Relaxed structures from a DFT study of the aqueous cleavage of the Si-Si bond of Si(OH)3-SiH3 (a cluster model of silicon) by HF2⁻ with NH4⁺; 3 further explicit waters, its parts already together

They can include metastable forms and fragments. Learned potentials proposed many of the starting structures.

The reactants' complex (2 F, 17 H, 1 N, 6 O and 2 Si atoms, singlet), relaxed in B3LYP-D4 in a continuum of water:
28
pbc="F F F"
O -0.24 1.333 0.728
Si 1.346 0.929 0.46
O 1.667 1.307 -1.102
O 1.594 -0.649 0.829
Si 2.796 2.178 1.807
F 0.334 -2.584 -0.418
F 0.579 -2.451 -2.708
N -2.121 -1.532 0.179
O -1.586 -0.081 2.644
O -1.996 0.836 -1.403
O 0.157 0.179 -3.062
H -0.704 0.884 1.476
H 1.129 0.911 -1.836
H 1.115 -1.376 0.349
H 2.627 3.634 1.549
H 4.218 1.824 1.551
H 2.508 1.928 3.245
H 0.473 -2.528 -1.656
H -2.924 -2.163 0.102
H -2.216 -0.733 -0.488
H -2.06 -1.145 1.138
H -1.235 -2.039 -0.039
H -2.283 0.377 3.14
H -1.028 -0.5 3.319
H -1.43 1.175 -0.676
H -1.345 0.613 -2.105
H 0.304 0.465 -3.977
H 0.321 -0.793 -3.048

The products' complex (2 F, 17 H, 1 N, 6 O and 2 Si atoms, singlet), relaxed in B3LYP-D4 in a continuum of water:
28
pbc="F F F"
O 1.678 -0.722 -1.232
Si 1.593 0.675 -0.399
O 0.522 1.665 -1.118
O 1.353 0.445 1.184
Si 0.052 4.144 1.189
F -0.983 -0.366 1.704
F 3.007 1.436 -0.527
N -1.054 -1.695 -1.769
O 1.939 -2.939 0.195
O -0.712 -2.766 0.825
O -1.919 0.694 -0.459
H -0.135 5.237 2.177
H -0.432 1.44 -0.962
H 0.435 0.119 1.461
H -0.746 2.97 1.612
H -0.408 4.616 -0.139
H 1.489 3.789 1.129
H -1.468 -2.178 -2.571
H 1.868 -1.565 -0.725
H -2.702 1.252 -0.342
H -1.048 -2.303 -0.922
H -0.077 -1.422 -1.966
H 0.99 -2.997 0.475
H -1.589 -0.838 -1.533
H 2.101 -3.738 -0.33
H -1.211 -3.41 1.348
H -1.686 0.327 0.443
H -0.859 -1.869 1.251

An intermediate (2 F, 17 H, 1 N, 6 O and 2 Si atoms, singlet), relaxed in B3LYP-D4 in a continuum of water:
28
pbc="F F F"
O 0.442 -1.919 1.453
Si -0.071 -0.31 1.626
O 0.927 0.943 1.065
O -0.81 -0.342 0.026
Si -2.054 0.184 2.8
F 0.776 -0.231 3.185
F 2.213 -0.763 -2.423
N 1.029 -2.831 -1.099
O -1.982 1.866 -0.951
O -0.001 2.751 -2.568
O 1.889 1.312 -1.37
H 0.945 -2.257 2.209
H 1.542 1.27 1.737
H -1.466 -1.045 -0.082
H -2.094 1.633 3.159
H -2.178 -0.564 4.085
H -3.304 -0.084 2.028
H 2.047 0.234 -1.922
H 1.487 -2.048 -1.62
H 0.152 -3.083 -1.568
H 1.646 -3.65 -1.092
H 0.821 -2.53 -0.114
H -1.556 1.056 -0.553
H -2.13 2.467 -0.205
H -0.781 2.469 -2.019
H -0.204 2.461 -3.47
H 1.203 1.85 -1.865
H 1.513 1.161 -0.453

An intermediate (2 F, 17 H, 1 N, 6 O and 2 Si atoms, singlet), relaxed in B3LYP-D4 in a continuum of water:
28
pbc="F F F"
O -1.158 -1.506 0.831
Si -0.817 -2.444 -0.447
O 0.241 -1.81 -1.501
O -0.156 -3.854 0.016
Si -2.609 1.253 0.098
F -2.201 -2.731 -1.23
F 2.129 1.499 -1.202
N 0.831 2.248 1.17
O 2.466 -0.655 -0.308
O 1.116 -0.451 2.009
O -0.109 0.587 -2.518
H -1.69 -0.625 0.645
H 0.046 -0.915 -1.925
H -0.557 -4.354 0.743
H -1.998 2.522 0.697
H -4.066 1.666 0.216
H -2.414 1.658 -1.366
H 2.324 0.471 -0.781
H 1.269 2.991 1.724
H 0.926 1.329 1.653
H -0.17 2.46 1.037
H 1.297 2.169 0.244
H 2.104 -0.615 0.621
H 1.811 -1.215 -0.791
H 0.272 -0.885 1.738
H 1.367 -0.841 2.861
H -0.904 0.995 -2.127
H 0.65 1.053 -2.105

An intermediate (2 F, 17 H, 1 N, 6 O and 2 Si atoms, singlet), relaxed in B3LYP-D4 in a continuum of water:
28
pbc="F F F"
O 1.52 1.066 -0.063
Si 1.703 -0.408 0.722
O 1.824 -1.839 -0.173
O 1.683 -0.451 2.402
Si -2.249 0.984 -2.168
F 3.419 -0.256 0.704
F 0.026 -0.598 0.716
N -0.759 2.312 1.007
O -1.015 -1.887 -3.11
O -0.305 1.094 3.538
O -0.062 -3.148 -1.223
H 2.348 1.54 -0.23
H 0.703 -2.609 -0.774
H 2.554 -0.349 2.814
H -1.343 2.213 -2.157
H -2.708 1.099 -0.71
H -3.471 1.653 -2.79
H 0.105 1.996 0.513
H -0.318 -1.678 -3.754
H -0.76 -3.281 -0.558
H -0.797 3.336 1.041
H -1.58 1.957 0.493
H -1.407 -0.976 -2.827
H -0.735 1.918 1.975
H 2.721 -2.119 -0.41
H -1.013 0.516 3.86
H -0.482 -2.568 -2.047
H 0.396 0.482 3.207
